Relaxed structures: amorphous Sn70Hf30 oxide

A learned potential made each cell by melting and quenching, and DFT then relaxed it at 0 K.

A cell of the glass, with its volume free (Hf10O66Sn23), relaxed in r2SCAN+rVV10:
99
Lattice="10.9608 0 0 0 10.9608 0 0 0 10.9608" pbc="T T T"
O 5.362 0.262 0.097
O 7.195 4.951 0.071
O 10.628 0.685 0.16
O 8.344 7.317 0.199
O 7.691 1.953 0.367
O 4.82 2.689 0.763
O 10.78 7.955 0.839
O 6.374 8.757 0.922
Sn 8.523 3.778 0.981
Hf 6.186 6.604 1.208
O 3.412 7.15 1.206
Hf 3.721 1 1.315
O 9.778 5.302 1.462
Sn 6.807 10.641 1.493
O 4.932 5.055 1.709
O 10.088 2.811 1.984
O 1.685 4.488 1.995
Sn 10.4 0.877 2.207
Hf 9.492 7.304 2.192
O 8.6 0.005 2.41
O 3.987 10.303 2.371
O 1.399 0.738 2.533
O 7.292 3.648 2.546
Sn 3.162 5.611 2.581
O 5.802 1.137 2.679
Hf 5.41 3.358 2.744
O 7.625 6.567 2.697
O 3.512 2.319 2.845
Sn 10.942 4.427 2.937
O 5.304 7.436 2.94
Sn 3.607 8.487 2.946
O 6.601 9.743 3.529
O 10.74 6.462 3.6
O 2.49 7.103 3.724
O 8.893 8.581 3.758
Sn 2.177 1.66 4.117
O 4.201 4.594 4.077
O 9.971 0.789 4.321
Hf 6.849 7.673 4.266
Sn 5.253 0.077 4.361
O 9.773 4.181 4.539
Hf 8.407 10.425 4.5
O 1.365 3.393 4.563
O 4.02 9.456 4.771
O 3.755 1.069 5.275
O 6.904 0.789 5.387
Sn 9.892 5.956 5.361
O 5.352 6.985 5.508
O 1.309 0.597 5.61
O 5.911 3.473 5.595
O 8.115 6.681 5.682
Sn 4.625 5.06 6.005
O 7.084 8.997 5.982
O 2.518 5.725 6.182
O 1.643 8.863 6.233
O 9.386 10.175 6.305
Sn 2.817 10.384 6.335
Sn 10.482 0.924 6.445
Sn 1.619 3.925 6.459
O 10.482 7.466 6.579
O 9.081 2.313 6.71
Sn 7.099 2.406 6.745
O 0.03 5.078 6.984
Sn 8.74 8.333 7.039
O 3.464 3.54 7.125
Hf 1.597 7.241 7.234
Hf 5.399 8.053 7.303
O 4.51 10.015 7.257
O 0.49 2.565 7.391
O 7.777 4.164 7.717
O 5.347 5.841 7.695
O 3.49 7.634 7.997
Sn 9.765 3.882 8.141
O 2.3 0.015 8.249
O 7.244 7.417 8.222
O 10.418 0.509 8.531
O 7.263 1.452 8.632
Hf 6.877 5.474 9.041
O 9.266 8.734 8.979
O 5.882 9.382 8.965
O 4.387 1.63 9.061
O 9.291 5.672 9.124
Sn 3.553 3.537 9.179
O 1.062 7.259 9.179
O 5.582 3.854 9.268
Hf 4.126 10.494 9.301
Sn 1.147 1.05 9.58
O 1.737 2.918 9.684
O 2.941 5.293 9.77
Sn 8.973 1.024 9.89
O 9.563 2.999 9.912
Sn 10.227 7.227 10.04
Sn 7.354 8.67 10.035
Sn 3.426 7.144 10.081
Sn 6.013 2.11 10.178
O 5.567 6.816 10.197
O 3.344 9.054 10.334
O 8.02 10.442 10.729
O 2.604 0.483 10.79

A cell of the glass, with its volume free (Hf10O66Sn23), relaxed in r2SCAN+rVV10:
99
Lattice="10.7558 0 0 0 10.7558 0 0 0 10.7558" pbc="T T T"
Sn 1.981 3.401 0.059
Sn 2.589 10.17 0.146
O 5.778 8.727 0.428
O 5.939 1.583 0.585
O 4.089 3.523 0.611
O 9.874 8.455 0.561
O 8.098 0.16 0.651
O 2.309 5.362 0.732
O 0.291 3.765 1.035
Sn 10.091 10.397 1.035
Sn 7.966 2.139 1.251
O 6.778 4.144 1.523
O 9.604 5.986 1.536
O 4.082 6.817 1.746
O 3.868 10.039 1.788
O 9.849 1.427 1.864
O 1.283 10.3 1.853
Sn 5.191 3.088 2.159
Sn 5.219 8.407 2.286
O 2.03 2.316 2.448
Hf 7.85 5.549 2.545
Sn 10.272 7.634 2.529
O 1.525 7.501 2.592
Sn 2.629 5.737 2.747
Sn 0.15 2.894 2.784
O 6.651 7.065 2.794
O 9.307 9.443 2.817
Sn 2.754 0.552 2.875
O 9.007 3.627 2.946
O 6.969 2.138 3.045
O 4.478 1.53 3.313
O 4.344 4.491 3.455
O 1 4.616 3.453
O 6.262 9.642 3.561
O 9.304 6.418 3.986
Sn 6.109 0.769 4.249
O 4.082 8.415 4.179
O 7.236 4.808 4.416
O 0.112 8.461 4.519
O 10.44 2.055 4.573
O 2.193 10.485 4.61
O 2.329 6.291 4.715
Sn 2.09 8.337 4.665
O 8.077 0.628 4.804
Hf 8.412 2.84 4.802
Sn 9.212 9.69 4.823
Sn 0.347 5.426 5.138
Sn 5.39 4.66 5.215
O 6.136 2.598 5.401
Sn 5.796 8.65 5.383
O 2.48 2.53 5.469
O 7.837 8.346 5.526
Sn 1.114 1.13 5.697
O 9.43 4.393 5.651
O 5.607 6.658 5.779
O 5.36 10.642 5.869
Hf 8.237 6.18 5.988
O 10.432 10.538 6.186
O 10.187 6.728 6.415
O 3.969 4.783 6.614
O 2.238 7.839 6.712
O 8.357 2.326 6.886
O 6.74 4.636 6.894
O 1.2 4.932 6.909
O 4.786 8.657 7.233
Sn 2.518 3.416 7.258
Hf 3.995 6.758 7.315
Sn 6.442 2.478 7.433
O 2.213 10.694 7.445
O 0.71 2.063 7.465
O 4.269 1.987 7.598
Hf 4.193 10.639 7.612
Sn 0.81 6.846 7.899
O 7.884 6.865 7.87
Hf 0.226 10.514 8.238
O 10.477 8.595 8.313
Sn 9.713 2.735 8.396
O 8.885 4.547 8.544
O 6.166 0.818 8.581
O 2.578 6.297 8.728
O 9.513 0.844 8.897
Sn 6.944 5.318 8.87
O 5.099 6.319 9.037
O 3.129 3.578 9.14
O 6.062 3.489 9.154
O 7.759 9.249 9.235
O 0.457 3.736 9.408
Sn 8.949 7.75 9.532
O 10.546 6.423 9.559
O 4.272 10.627 9.654
Hf 4.583 2.126 9.824
O 0.723 10.479 10.179
O 2.791 8.332 10.292
Hf 6.538 10.303 10.266
O 8.679 3.086 10.477
Hf 9.778 4.827 10.546
O 7.914 6.12 10.459
Hf 3.621 6.626 10.489
O 2.736 1.48 10.694

A cell of the glass, with its volume free (Hf10O68Sn24), relaxed in r2SCAN+rVV10:
102
Lattice="10.8954 0 0 0 10.8954 0 0 0 10.8954" pbc="T T T"
O 2.13 2.859 0.051
O 9.234 1.801 0.153
O 8.039 4.736 0.319
Hf 8.696 8.67 0.364
O 10.628 9.308 0.658
O 4.04 1.129 0.899
Sn 1.962 1.066 0.976
O 4.957 8.131 0.981
O 10.478 3.774 1.109
Sn 4.505 10.043 1.134
O 3.18 5.57 1.152
Sn 9.726 5.68 1.15
O 6.625 2.334 1.342
Hf 8.389 3.073 1.51
Sn 1.253 8.332 1.51
O 2.449 10.032 1.517
O 8.214 10.235 1.47
O 6.218 5.827 1.669
O 0.603 6.379 1.782
O 8.549 7.3 1.948
Sn 4.57 6.724 2.302
O 0.455 0.971 2.355
Sn 9.549 0.234 2.573
Hf 1.926 5.072 2.67
O 8.93 4.739 2.847
O 2.751 7.531 2.796
O 1.868 3.132 2.902
O 5.104 10.039 2.96
O 8.722 1.986 3.266
Sn 7.545 6.104 3.322
O 0.41 8.655 3.389
O 3.824 5.222 3.543
O 6.675 4.156 3.982
O 5.84 6.919 4.066
O 8.885 10.014 4.151
O 1.087 5.853 4.456
Sn 1.733 2.203 4.616
Sn 1.949 7.868 4.588
O 6.509 0.825 4.719
O 3.653 1.611 4.667
O 9.197 6.621 4.665
Sn 4.641 10.764 4.693
Sn 7.56 2.547 4.938
Sn 4.907 4.285 4.911
Sn 9.911 8.497 4.901
O 2.87 9.689 4.948
O 0.613 0.539 5.095
O 0.077 3.152 5.417
O 5.888 9.342 5.495
O 3.014 3.771 5.64
Sn 10.299 5.123 5.637
Sn 7.595 10.414 5.844
O 3.252 7.192 5.915
O 8.704 1.236 6.027
O 0.681 8.481 6.003
O 8.564 3.929 6.109
O 5.686 2.879 6.163
Sn 5.339 7.502 6.158
O 4.897 5.505 6.508
O 7.168 7.106 6.595
O 8.869 9.049 6.554
Sn 1.827 10.348 6.567
Sn 10.567 1.538 6.714
O 4.183 0.159 6.797
O 1.911 1.619 6.921
Sn 2.827 5.394 6.906
Hf 3.886 2.25 7.098
O 0.835 5.236 7.065
O 9.436 5.936 7.448
O 0.092 10.7 7.626
O 7.088 10.824 7.782
O 4.896 8.515 7.927
Sn 8.383 7.602 8.032
O 3.313 3.894 8.247
Hf 8.294 3.997 8.201
O 2.154 9.387 8.28
O 9.722 2.096 8.456
O 10.405 8.069 8.505
Sn 5.243 10.518 8.528
O 2.381 6.431 8.611
O 7.066 5.386 8.693
O 4.545 1.549 8.86
Hf 0.16 6.137 8.895
O 7.184 2.579 9.22
O 9.912 4.383 9.273
Sn 3.43 8.057 9.295
Hf 0.377 9.714 9.449
Sn 8.209 0.841 9.479
O 9.137 9.997 9.624
O 4.523 6.419 9.87
O 7.409 7.755 9.876
O 4.082 9.828 10.041
Hf 3.159 4.793 10.136
O 1.14 4.857 10.139
O 0.799 0.744 10.234
O 6.388 0.196 10.282
Hf 0.121 2.946 10.263
O 1.719 8.171 10.44
O 5.078 4.07 10.549
Sn 6.383 5.789 10.491
O 9.87 6.869 10.51
Hf 5.485 2.144 10.666

A cell of the glass, with its volume free (Hf10O66Sn23), relaxed in r2SCAN+rVV10:
99
Lattice="10.7605 0 0 0 10.7605 0 0 0 10.7605" pbc="T T T"
O 2.342 8.993 0.292
Sn 2.65 0.202 0.658
O 2.091 2.196 0.654
O 8.345 2.986 0.723
O 4.642 0.097 0.825
Sn 9.678 1.213 0.827
O 0.386 5.73 0.809
O 5.332 7.139 0.881
Hf 6.582 10.149 0.98
Sn 1.871 7.07 1.071
O 8.288 8.761 1.102
O 0.562 0.058 1.236
O 2.997 5.115 1.344
Sn 6.198 2.891 1.382
Sn 9.588 4.65 1.593
O 0.453 8.193 2.13
O 6.521 1.14 2.169
O 4.318 2.524 2.185
O 6.193 4.693 2.194
O 0.24 3.323 2.305
Sn 2.413 3.399 2.264
Sn 4.622 6.038 2.338
O 8.615 6.17 2.501
O 9.102 0.948 2.634
O 2.764 0.027 2.703
O 3.056 7.388 2.69
Sn 9.267 8.036 2.725
O 5.999 9.552 2.782
Hf 4.706 0.465 3.141
O 8.548 3.773 3.178
Sn 0.915 10.018 3.201
Sn 9.742 2.314 3.896
O 3.643 5.159 3.891
O 5.883 6.66 3.855
Sn 7.316 5.152 3.981
O 9.924 9.503 3.987
O 0.624 1.053 4.126
O 2.512 2.874 4.19
O 0.314 6.232 4.302
O 8.037 8.128 4.314
Sn 2.256 6.682 4.499
Sn 6.124 8.567 4.552
O 4.434 9.648 4.628
O 1.718 8.773 4.654
O 4.967 1.621 4.766
O 6.184 3.812 5.065
O 8.431 1.922 5.291
Hf 4.113 3.783 5.304
O 10.699 3.404 5.394
O 8.527 5.459 5.552
O 6.98 10.36 5.554
Hf 1.394 1.986 5.736
Hf 8.901 9.454 5.828
Hf 6.649 1.66 5.862
O 3.572 7.3 5.941
O 2.133 5.162 6.007
Sn 3.081 9.263 6.049
Sn 10.75 5.316 6.089
O 10.207 0.11 6.407
O 2.371 0.291 6.435
O 6.586 7.811 6.462
O 3.086 2.651 6.643
O 9.393 7.813 6.784
O 4.4 4.908 7.01
Sn 8.028 6.408 7.24
O 4.657 10.219 7.332
O 5.532 2.128 7.538
O 0.84 6.497 7.568
O 0.733 2.093 7.732
Sn 3.666 1.095 7.823
Hf 2.962 6.338 7.809
O 2.336 8.564 7.768
O 9.52 5.037 7.916
Sn 6.155 9.118 7.949
O 8.023 9.947 7.951
Sn 9.789 1.036 8.082
O 8.216 2.234 8.078
O 6.828 5.031 8.473
O 4.743 7.676 8.451
Sn 5.024 3.835 8.586
O 7.644 7.381 8.983
O 1.495 4.521 9.095
O 3.58 2.53 9.238
Hf 1.279 9.009 9.315
O 10.345 10.254 9.25
O 2.287 0.298 9.355
Sn 8.169 3.673 9.434
Sn 0.064 5.898 9.412
Sn 1.543 2.64 9.512
O 4.262 5.438 9.508
Hf 5.783 6.729 9.803
O 1.951 6.977 9.774
O 10.316 7.845 9.8
Hf 8.692 9.056 9.788
O 10.316 2.221 9.963
O 6.371 9.172 9.972
O 6.196 3.251 10.173
O 9.065 5.168 10.412
O 8.186 0.235 10.653

A cell of the glass, with its volume free (Hf10O66Sn23), relaxed in r2SCAN+rVV10:
99
Lattice="10.7104 0 0 0 10.7104 0 0 0 10.7104" pbc="T T T"
Sn 10.214 0.495 0.211
Sn 9.789 8.036 0.277
O 4.662 3.579 0.381
O 0.621 9.402 0.45
Sn 2.359 10.406 0.393
Sn 7.299 6.014 0.569
O 2.838 6.341 0.74
O 4.178 0.529 0.78
O 8.825 9.695 0.807
O 6.483 2.029 1.182
O 0.464 6.526 1.215
Hf 4.27 5.195 1.443
O 1.12 1.011 1.486
Sn 8.317 2.891 1.475
O 3.071 8.882 1.601
O 8.775 7.021 1.726
O 5.73 6.652 1.884
Sn 5.106 8.589 1.859
O 9.233 1.148 1.985
Sn 4.653 2.164 2.088
O 7.798 4.827 2.105
O 3.053 3.505 2.235
O 10.159 3.613 2.153
Sn 2.052 7.329 2.438
Sn 10.023 5.607 2.73
O 6.513 9.657 2.703
Hf 8.512 10.018 2.848
O 5.192 4.042 3.114
Sn 0.176 1.813 3.168
O 3.387 6.078 3.319
O 7.863 2.802 3.529
O 0.571 7.758 3.617
O 4.506 0.826 3.65
O 4.49 8.617 3.807
O 10.262 10.653 3.789
Sn 6.962 4.511 3.945
O 0.867 5.014 3.912
O 1.867 2.211 4.103
O 8.907 8.549 4.14
O 7.6 0.424 4.224
Hf 2.928 4.11 4.2
O 9.024 5.526 4.544
O 6.474 6.296 4.619
O 1.79 10.117 4.74
Hf 5.817 10.269 4.732
O 10.024 2.595 5.036
Hf 0.096 9.172 5.115
Hf 2.966 0.86 5.23
Hf 4.739 7.29 5.258
O 4.042 2.692 5.379
Sn 8.027 7.312 5.448
Sn 8.124 1.936 5.457
O 6.43 8.563 5.589
O 6.824 3.551 5.686
Hf 10.633 4.436 5.734
O 4.261 5.27 5.706
O 2.729 7.457 5.923
O 1.873 4.137 5.955
O 4.157 10.071 6.163
O 9.534 0.002 6.408
O 6.611 0.758 6.385
O 9.726 7.766 6.427
Sn 5.104 3.628 6.735
O 2.229 1.256 7.103
Hf 2.611 5.732 7.08
O 9.117 4.667 7.18
O 0.612 5.799 7.195
O 1.095 9.406 7.197
O 7.544 6.832 7.443
O 4.72 7.516 7.425
Sn 3.003 8.836 7.461
O 8.476 2.112 7.562
Sn 0.368 0.536 7.701
Sn 7.893 0.201 7.915
O 0.344 2.642 8.001
O 3.526 4.08 7.975
Sn 9.561 6.525 8.063
O 6.302 3.913 8.221
O 6.515 9.505 8.391
Sn 2.398 2.578 8.767
Sn 9.344 3.45 8.82
O 2.55 6.833 8.754
Hf 6.193 7.518 8.812
O 4.36 1.739 9.03
O 9.621 10.571 9.031
O 3.395 9.708 9.273
O 0.073 7.535 9.355
O 6.854 1.053 9.524
O 1.394 0.86 9.639
O 10.055 5.161 9.649
Sn 5.193 10.607 9.671
Sn 6.012 2.896 9.846
O 8.132 7.268 9.881
O 1.849 3.951 10.105
Sn 1.33 5.857 10.06
O 5.649 6.048 10.123
O 9.397 2.259 10.449
O 7.693 4.061 10.413
O 5.624 8.837 10.643
